Relaxed structures from a DFT study of these cases:
- Ga in place of one Si atom in the top plane of the Si-terminated CoSi2(111) surface
- Ga in place of one Si atom 1.5 Å below the Si-terminated CoSi2(111) surface
- Ga in place of one Si atom 4.5 Å below the Si-terminated CoSi2(111) surface
- Ga in place of one Si atom 6.1 Å below the Si-terminated CoSi2(111) surface

They can include metastable forms, forms that only their symmetry keeps from distorting, and reference structures, such as a clean host or a free molecule. Many lattices were held, and may come from another functional. Learned potentials proposed many of the starting structures, and made any amorphous part.

A slab (16 Co, 1 Ga and 31 Si atoms), relaxed in rev-vdW-DF2 with the first 12 atoms held:
48
Lattice="7.5604 0 0 -3.7802 6.5475 0 0 0 24.3" pbc="T T F"
Si 0 2.183 5.5
Si 3.78 2.183 5.5
Si -1.89 5.456 5.5
Si 1.89 5.456 5.5
Co 1.89 1.091 6.272
Co 5.67 1.091 6.272
Co 0 4.365 6.272
Co 3.78 4.365 6.272
Si 0 0 7.043
Si 3.78 0 7.043
Si -1.89 3.274 7.043
Si 1.89 3.274 7.043
Si 1.89 1.091 8.564
Si 5.67 1.091 8.565
Si 0 4.365 8.564
Si 3.78 4.365 8.565
Co 0 0.002 9.365
Co 3.78 0 9.361
Co -1.888 3.272 9.365
Co 1.888 3.272 9.365
Si 0 2.182 10.121
Si 3.78 2.184 10.107
Si -1.891 5.456 10.107
Si 1.892 5.455 10.107
Si 0.001 0.005 11.677
Si 3.781 0 11.672
Si -1.885 3.271 11.677
Si 1.886 3.271 11.677
Co 0.001 2.182 12.449
Co 3.781 2.182 12.419
Co -1.889 5.457 12.419
Co 1.89 5.456 12.419
Si 1.898 1.087 13.221
Si 5.663 1.086 13.221
Si 0.001 4.374 13.221
Si 3.781 4.365 13.213
Si 3.781 2.184 14.742
Si -1.891 5.456 14.742
Si 1.893 5.455 14.742
Si 0.001 2.183 14.755
Co 1.868 1.105 15.519
Co 5.694 1.104 15.519
Co 0.001 4.339 15.519
Co 3.781 4.365 15.505
Si 1.91 3.285 16.221
Si 5.652 3.285 16.221
Si 3.781 6.526 16.221
Ga 3.781 0 16.495

A slab (16 Co, 1 Ga and 31 Si atoms), relaxed in rev-vdW-DF2 with the first 12 atoms held:
48
Lattice="7.5604 0 0 -3.7802 6.5475 0 0 0 24.3" pbc="T T F"
Si 0 2.183 5.5
Si 3.78 2.183 5.5
Si -1.89 5.456 5.5
Si 1.89 5.456 5.5
Co 1.89 1.091 6.272
Co 5.67 1.091 6.272
Co 0 4.365 6.272
Co 3.78 4.365 6.272
Si 0 0 7.043
Si 3.78 0 7.043
Si -1.89 3.274 7.043
Si 1.89 3.274 7.043
Si 1.89 1.095 8.565
Si 5.67 1.091 8.564
Si 0.003 4.363 8.565
Si 3.777 4.363 8.564
Co -0.001 0 9.362
Co 3.781 0 9.362
Co -1.89 3.273 9.362
Co 1.891 3.274 9.371
Si -0.002 2.181 10.117
Si 3.783 2.181 10.117
Si -1.89 5.456 10.084
Si 1.89 5.459 10.117
Si 3.788 0.004 11.676
Si 7.554 0.004 11.677
Si 1.891 3.274 11.684
Si 5.671 3.266 11.676
Co 0.001 2.183 12.434
Co 3.781 2.183 12.434
Co -1.889 5.456 12.366
Co 1.891 5.456 12.434
Si 1.891 1.103 13.228
Si 5.672 1.091 13.212
Si 0.011 4.359 13.228
Si 3.771 4.359 13.228
Si 0.001 2.182 14.752
Si 3.782 2.182 14.752
Ga -1.889 5.456 14.761
Si 1.892 5.456 14.752
Co 5.672 1.091 15.509
Co 1.891 1.135 15.568
Co 0.039 4.343 15.568
Co 3.743 4.343 15.568
Si 3.805 0.014 16.234
Si 7.538 0.014 16.234
Si 5.671 3.247 16.234
Si 1.891 3.274 16.273

A slab (16 Co, 1 Ga and 31 Si atoms), relaxed in rev-vdW-DF2 with the first 12 atoms held:
48
Lattice="7.5604 0 0 -3.7802 6.5475 0 0 0 24.3" pbc="T T F"
Si 0 2.183 5.5
Si 3.78 2.183 5.5
Si -1.89 5.456 5.5
Si 1.89 5.456 5.5
Co 1.89 1.091 6.272
Co 5.67 1.091 6.272
Co 0 4.365 6.272
Co 3.78 4.365 6.272
Si 0 0 7.043
Si 3.78 0 7.043
Si -1.89 3.274 7.043
Si 1.89 3.274 7.043
Si 1.894 1.094 8.566
Si 5.666 1.094 8.566
Si 0 4.365 8.569
Si 3.78 4.36 8.566
Co 0 0 9.325
Co 3.78 0.003 9.367
Co 1.893 3.272 9.368
Co 5.668 3.273 9.367
Si 0 2.193 10.121
Si 3.78 2.183 10.12
Si -1.881 5.451 10.121
Si 1.881 5.451 10.121
Ga 0 0.001 11.701
Si 3.781 0.003 11.683
Si 1.892 3.273 11.683
Si 5.668 3.273 11.683
Co 3.78 2.183 12.433
Co 0 2.239 12.474
Co -1.842 5.429 12.474
Co 1.843 5.429 12.474
Si 1.901 1.098 13.248
Si 5.661 1.098 13.249
Si 3.781 4.354 13.248
Si 0.001 4.366 13.278
Si 0.002 2.184 14.786
Si 3.782 2.184 14.766
Si -1.888 5.457 14.785
Si 1.892 5.457 14.785
Co 1.893 1.094 15.55
Co 5.67 1.094 15.55
Co 0.002 4.366 15.571
Co 3.782 4.364 15.55
Si 0.001 0.001 16.238
Si 3.782 0.007 16.243
Si 1.896 3.273 16.243
Si 5.667 3.273 16.242

A slab (16 Co, 1 Ga and 31 Si atoms), relaxed in rev-vdW-DF2 with the first 12 atoms held:
48
Lattice="7.5604 0 0 -3.7802 6.5475 0 0 0 24.3" pbc="T T F"
Si 0 2.183 5.5
Si 3.78 2.183 5.5
Si -1.89 5.456 5.5
Si 1.89 5.456 5.5
Co 1.89 1.091 6.272
Co 5.67 1.091 6.272
Co 0 4.365 6.272
Co 3.78 4.365 6.272
Si 0 0 7.043
Si 3.78 0 7.043
Si -1.89 3.274 7.043
Si 1.89 3.274 7.043
Si 1.89 1.091 8.551
Si 5.67 1.102 8.566
Si -0.01 4.359 8.566
Si 3.79 4.359 8.566
Co 0.045 0.026 9.356
Co 3.735 0.026 9.356
Co 1.89 3.221 9.356
Co -1.89 3.273 9.385
Si -0.004 2.184 10.14
Si 3.783 2.184 10.14
Si -1.891 5.452 10.14
Ga 1.89 5.456 10.129
Si 0.008 0.003 11.709
Si 3.772 0.003 11.709
Si 1.89 3.263 11.709
Si 5.67 3.273 11.702
Co -0.005 2.184 12.455
Co 3.785 2.184 12.455
Co -1.891 5.449 12.455
Co 1.89 5.455 12.511
Si 1.89 1.09 13.233
Si 5.67 1.095 13.249
Si -0.005 4.361 13.249
Si 3.784 4.361 13.249
Si -0.004 2.182 14.777
Si 3.785 2.182 14.777
Si -1.89 5.448 14.777
Si 1.89 5.453 14.803
Co 1.89 1.088 15.53
Co 5.67 1.09 15.552
Co -0.001 4.361 15.552
Co 3.782 4.361 15.552
Si 0.005 0 16.226
Si 3.774 0 16.226
Si 1.89 3.265 16.227
Si 5.67 3.271 16.237
